Relaxed surfaces of ZnTi2Ir3 (C2/m)

Miller indices refer to the conventional cell with roughly a = 7.8 Å, b = 4.1 Å, c = 5.3 Å, beta = 96.4°. A slab's termination, or an adsorbate's site, needn't be the most stable one. Unless it was free, the lattice is the bulk crystal's, which may come from another functional.

A (310) slab (15 Ir, 10 Ti and 5 Zn atoms), relaxed in PBEsol:
30
Lattice="5.3152 0 0 0.533 7.3014 0 0 0 23.5626" pbc="T T F"
Zn 5.551 3.638 7.2
Ti 1.723 1.233 7.374
Ti 4.063 6.034 7.411
Ir 4.38 1.207 7.532
Ir 1.438 6.086 7.513
Ir 2.907 3.667 7.552
Ti 3.698 2.347 9.583
Ir 1.015 2.381 9.577
Ti 1.902 4.804 9.552
Ir 4.624 4.793 9.62
Ir 3.075 7.243 9.57
Zn 5.727 7.233 9.603
Ir 4.169 1.024 11.793
Ti 1.516 1.09 11.761
Ir 2.658 3.489 11.781
Zn 5.315 3.489 11.781
Ti 3.799 5.888 11.802
Ir 1.146 5.955 11.77
Ir 0.691 2.185 13.943
Ti 3.414 2.174 14.011
Ti 1.617 4.631 13.98
Ir 4.3 4.597 13.986
Ir 2.773 7.036 13.993
Zn 5.436 7.046 13.96
Ir 3.877 0.892 16.049
Ir 2.409 3.311 16.01
Ir 0.935 5.771 16.031
Ti 1.252 0.945 16.151
Ti 3.592 5.745 16.188
Zn 5.079 3.34 16.363

A (11-2) slab (15 Ir, 10 Ti and 5 Zn atoms), relaxed in PBEsol:
30
Lattice="4.4303 0 0 -0.0425 8.728 0 0 0 23.6517" pbc="T T F"
Zn 2.969 2.901 7.214
Ti 3.003 0.044 7.348
Ti 2.961 5.75 7.481
Ir 0.765 1.464 7.609
Ir 0.738 4.31 7.579
Ir 0.742 7.277 7.567
Ir 2.983 7.304 9.542
Ir 3.029 1.458 9.622
Ti 0.831 2.969 9.577
Ti 0.774 8.663 9.633
Ir 3.026 4.345 9.701
Zn 0.797 5.821 9.673
Zn 3.153 0 11.826
Ir 0.912 1.471 11.757
Ir 0.917 4.364 11.826
Ti 3.137 5.899 11.764
Ti 3.127 2.83 11.887
Ir 0.922 7.258 11.895
Ti 1.059 0.065 14.018
Zn 1.036 2.908 13.978
Ir 3.237 4.383 13.951
Ir 3.234 7.27 14.03
Ir 3.28 1.424 14.109
Ti 1.002 5.759 14.074
Ir 1.068 7.264 16.043
Ir 1.091 1.451 16.085
Ir 1.095 4.418 16.072
Ti 3.303 2.978 16.171
Ti 3.26 8.685 16.303
Zn 3.294 5.828 16.437

A (001) slab (18 Ir, 12 Ti and 6 Zn atoms), relaxed in PBEsol:
36
Lattice="4.1211 0 0 0 7.8439 0 0 0 30.4978" pbc="T T F"
Zn 0 7.537 7.47
Ir 0 2.208 8.515
Ir 2.061 6.281 8.458
Ti 0 4.823 8.891
Ti 2.061 0.876 8.995
Ir 2.061 3.575 9.898
Ir 0 7.393 10.113
Ti 0 2.113 10.914
Ti 2.061 6.013 10.938
Ir 0 4.642 11.643
Ir 2.061 0.7 11.716
Zn 2.061 3.175 12.565
Zn 0 7.074 12.673
Ir 0 1.71 13.577
Ir 2.061 5.616 13.588
Ti 2.061 0.304 14.289
Ti 0 4.215 14.251
Ir 2.061 2.86 15.218
Ir 0 6.739 15.279
Ti 0 1.451 16.209
Ti 2.061 5.384 16.247
Ir 2.061 0.045 16.92
Ir 0 3.983 16.91
Zn 2.061 2.525 17.825
Zn 0 6.424 17.933
Ir 0 1.055 18.781
Ir 2.061 4.957 18.855
Ti 0 3.586 19.56
Ti 2.061 7.486 19.584
Ir 2.061 2.206 20.384
Ir 0 6.024 20.6
Ti 0 0.879 21.503
Ti 2.061 4.776 21.607
Ir 0 3.318 22.04
Ir 2.061 7.391 21.983
Zn 2.061 2.062 23.027

A (100) slab (12 Ir, 8 Ti and 4 Zn atoms), relaxed in PBEsol with the first 8 atoms held:
24
Lattice="4.1211 0 0 0 5.3152 0 0 0 29.0004" pbc="T T F"
Ir 0 4.704 12.542
Ti 0 2.03 12.637
Zn 2.061 0.533 13.879
Ir 2.061 3.191 13.879
Ti 0 4.352 15.121
Ir 0 1.677 15.216
Ir 2.061 5.237 16.428
Ti 2.061 2.563 16.523
Ti 0 3.27 7.428
Ir 0 0.684 7.601
Ir 2.061 4.131 8.586
Ti 2.061 1.489 8.709
Zn 0 0.038 10.034
Ir 0 2.717 9.994
Ti 2.061 3.823 11.209
Ir 2.061 1.161 11.331
Zn 0 1.024 17.76
Ir 0 3.691 17.776
Ir 2.061 2.165 19.041
Ti 2.061 4.842 19.04
Ir 0 0.546 20.295
Ti 0 3.045 20.462
Ir 2.061 4.202 21.365
Zn 2.061 1.52 21.669
